Relaxed surfaces of Ag2HgGeSeS3 (Cm)

Miller indices refer to the conventional cell with roughly a = 8.3 Å, b = 8.2 Å, c = 7.1 Å, beta = 124.9°. A slab's termination, or an adsorbate's site, needn't be the most stable one. Unless it was free, the lattice is the bulk crystal's, which may come from another functional.

A (001) slab (6 Ag, 3 Ge, 3 Hg, 9 S and 3 Se atoms), relaxed in r2SCAN with the first 13 atoms held:
24
Lattice="5.6939 0 0 -0.1049 5.6929 0 0 0 32.0791" pbc="T T F"
Se 0.07 5.522 11.563
Ag 1.429 1.668 13.093
Ag 3.947 4.233 13.093
S 2.914 0.227 14.574
S 5.416 2.775 14.574
Ge 4.228 1.439 15.926
Hg 1.367 4.248 15.978
S 5.522 0.169 17.229
Se 2.925 2.719 17.456
Ag 1.108 1.431 18.986
Ag 4.179 4.558 18.986
S -0.029 3.117 20.467
S 2.472 5.665 20.467
Ag 1.407 1.404 8.296
S -0.055 3.203 8.645
S 2.762 5.296 8.626
Hg 4.329 1.336 9.971
Ge 1.381 4.227 10.051
S 2.671 2.93 11.341
Ge 1.296 4.324 21.809
Hg 4.212 1.472 21.944
S 2.76 3.33 23.185
Se 5.459 5.331 23.38
Ag 1.354 1.537 23.664

A (010) slab (6 Ag, 3 Ge, 3 Hg, 9 S and 3 Se atoms), relaxed in r2SCAN:
24
Lattice="7.1229 0 0 -2.5583 6.7231 0 0 0 25.9724" pbc="T T F"
S 2.521 0.839 7.064
Ag 0.324 0.617 7.824
Se 1.236 4.392 8.594
Ge 3.454 0.081 8.846
S 5.495 1.002 9.075
Hg -0.939 3.656 9.573
Ag 4.468 6.593 10.731
S 2.338 0.622 10.766
Ag 1.934 3.147 10.857
S 4.443 4.057 11.252
Se 5.958 0.968 12.986
Ge 5.692 3.324 12.986
S 0.702 4.024 12.986
Hg 0.926 6.712 12.986
S 4.443 4.057 14.72
Ag 1.934 3.147 15.115
S 2.338 0.622 15.206
Ag 4.468 6.593 15.242
Hg -0.939 3.656 16.4
S 5.495 1.002 16.897
Ge 3.454 0.081 17.126
Se 1.236 4.392 17.378
Ag 0.324 0.617 18.149
S 2.521 0.839 18.909

A (001) slab (6 Ag, 3 Ge, 3 Hg, 9 S and 3 Se atoms), relaxed in r2SCAN with the first 11 atoms held:
24
Lattice="5.6939 0 0 -0.1049 5.6929 0 0 0 30.5495" pbc="T T F"
Se 0.07 5.522 11.563
Ag 1.429 1.668 13.093
Ag 3.947 4.233 13.093
S 2.914 0.227 14.574
S 5.416 2.775 14.574
Ge 4.228 1.439 15.926
Hg 1.367 4.248 15.978
S 5.522 0.169 17.229
Se 2.925 2.719 17.456
Ag 1.108 1.431 18.986
Ag 4.179 4.558 18.986
Ag 0.87 1.075 7.477
Ag 4.53 4.804 7.477
S 0.045 3.036 8.59
S 2.554 5.592 8.59
Ge 1.374 4.241 10.015
Hg 4.312 1.357 10.111
S 2.673 2.965 11.294
S 2.604 0.009 20.388
S 5.628 3.089 20.388
Ge 1.276 4.337 21.693
Hg 4.12 1.546 22.175
S 2.481 3.154 23.109
Se -0.006 5.596 23.235

A (110) slab (12 Ag, 6 Ge, 6 Hg, 18 S and 6 Se atoms), relaxed in r2SCAN with the first 22 atoms held:
48
Lattice="7.1164 0 0 2.5737 10.4425 0 0 0 29.823" pbc="T T F"
S 2.216 1.143 11.434
S 7.061 6.364 11.434
Hg 4.612 0.613 12.341
Hg 2.341 5.834 12.341
Se 5.818 2.836 13.087
Se 3.546 8.057 13.087
Ag 1.2 1.942 13.593
Ag 6.045 7.163 13.593
S 2.415 4.072 14.274
S 7.26 9.293 14.274
Ge 4.535 3.699 14.9
Ge 2.263 8.92 14.9
S 0.752 0.35 15.487
S 5.597 5.572 15.487
Ag 3.215 0.072 15.909
Ag 8.06 5.293 15.909
S 4.416 2.215 16.575
S 2.145 7.436 16.575
Hg 6.813 1.684 17.482
Hg 4.541 6.906 17.482
Se 8.018 3.907 18.228
Se 5.747 9.128 18.228
Se 8.164 7.293 7.656
Se 3.579 1.978 7.838
Hg 5.415 10.12 8.235
S 7.484 3.162 8.895
Ag 2.862 6.137 8.874
Ag 5.883 1.35 9.125
S 4.953 7.992 9.149
Ge 7.201 7.761 9.678
Ge 2.307 2.691 9.789
S 3.539 4.454 10.446
S 8.182 9.689 10.411
Ag 6.068 4.097 10.688
Ag 3.555 9.431 10.751
Ag 3.372 2.919 18.802
Ag 8.262 8.193 18.797
S 4.644 5.129 19.367
S 9.411 10.393 19.418
Ge 4.456 10.185 19.987
Ge 6.732 4.544 20.115
Ag 5.337 1.55 20.709
S 8.015 6.43 20.685
Ag 3.408 6.745 20.731
S 2.888 1.486 20.791
Hg 6.237 7.723 21.474
S 6.578 3.358 21.857
S 4.208 8.829 21.857

A (11-1) slab (12 Ag, 6 Ge, 6 Hg, 18 S and 6 Se atoms), relaxed in r2SCAN with the first 22 atoms held:
48
Lattice="7.1164 0 0 -2.7155 10.503 0 0 0 29.7341" pbc="T T F"
S 3.397 1.582 11.413
S -1.519 6.833 11.413
Hg 2.341 3.807 12.311
Hg 4.541 9.059 12.311
S -0.056 3.027 13.015
S 2.145 8.279 13.015
Ag 3.845 0.052 13.357
Ag -1.071 5.304 13.357
Se 3.546 4.991 14.335
Se -1.37 10.242 14.335
Ge 0.063 1.69 14.811
Ge 2.263 6.942 14.811
S 5.059 1.154 15.303
S 0.143 6.405 15.303
Ag 3.588 3.004 16.165
Ag -1.328 8.255 16.165
S 1.126 2.647 16.524
S 3.326 7.899 16.524
Hg 0.069 4.873 17.423
Hg 2.27 10.124 17.423
S 4.789 4.093 18.127
S -0.127 9.344 18.127
S 2.097 2.011 7.847
S 4.235 7 7.816
Hg -0.811 8.08 8.165
Se 5.513 3.881 8.836
Ag 3.612 9.127 8.858
Ag 0.93 3.855 9
Se 1.003 9.456 9.049
Ge 2.266 0.882 9.625
Ge 4.476 5.73 9.753
S 2.323 5.459 10.317
S 0.196 0.237 10.354
Ag 5.83 2.312 10.868
Ag 0.889 7.493 10.9
Ag 1.856 1.267 18.487
Ag 3.715 6.362 18.503
Se 6.33 0.847 19.328
Se 1.186 6.077 19.459
Ge 4.862 2.654 19.871
Ge -0.002 8.149 20.015
S 4.852 7.792 20.406
S 2.918 2.021 20.622
Ag 1.189 3.714 20.646
Ag 2.833 9.496 20.868
Hg 5.307 5.661 21.271
S 5.978 3.461 21.701
S 0.806 8.761 21.894
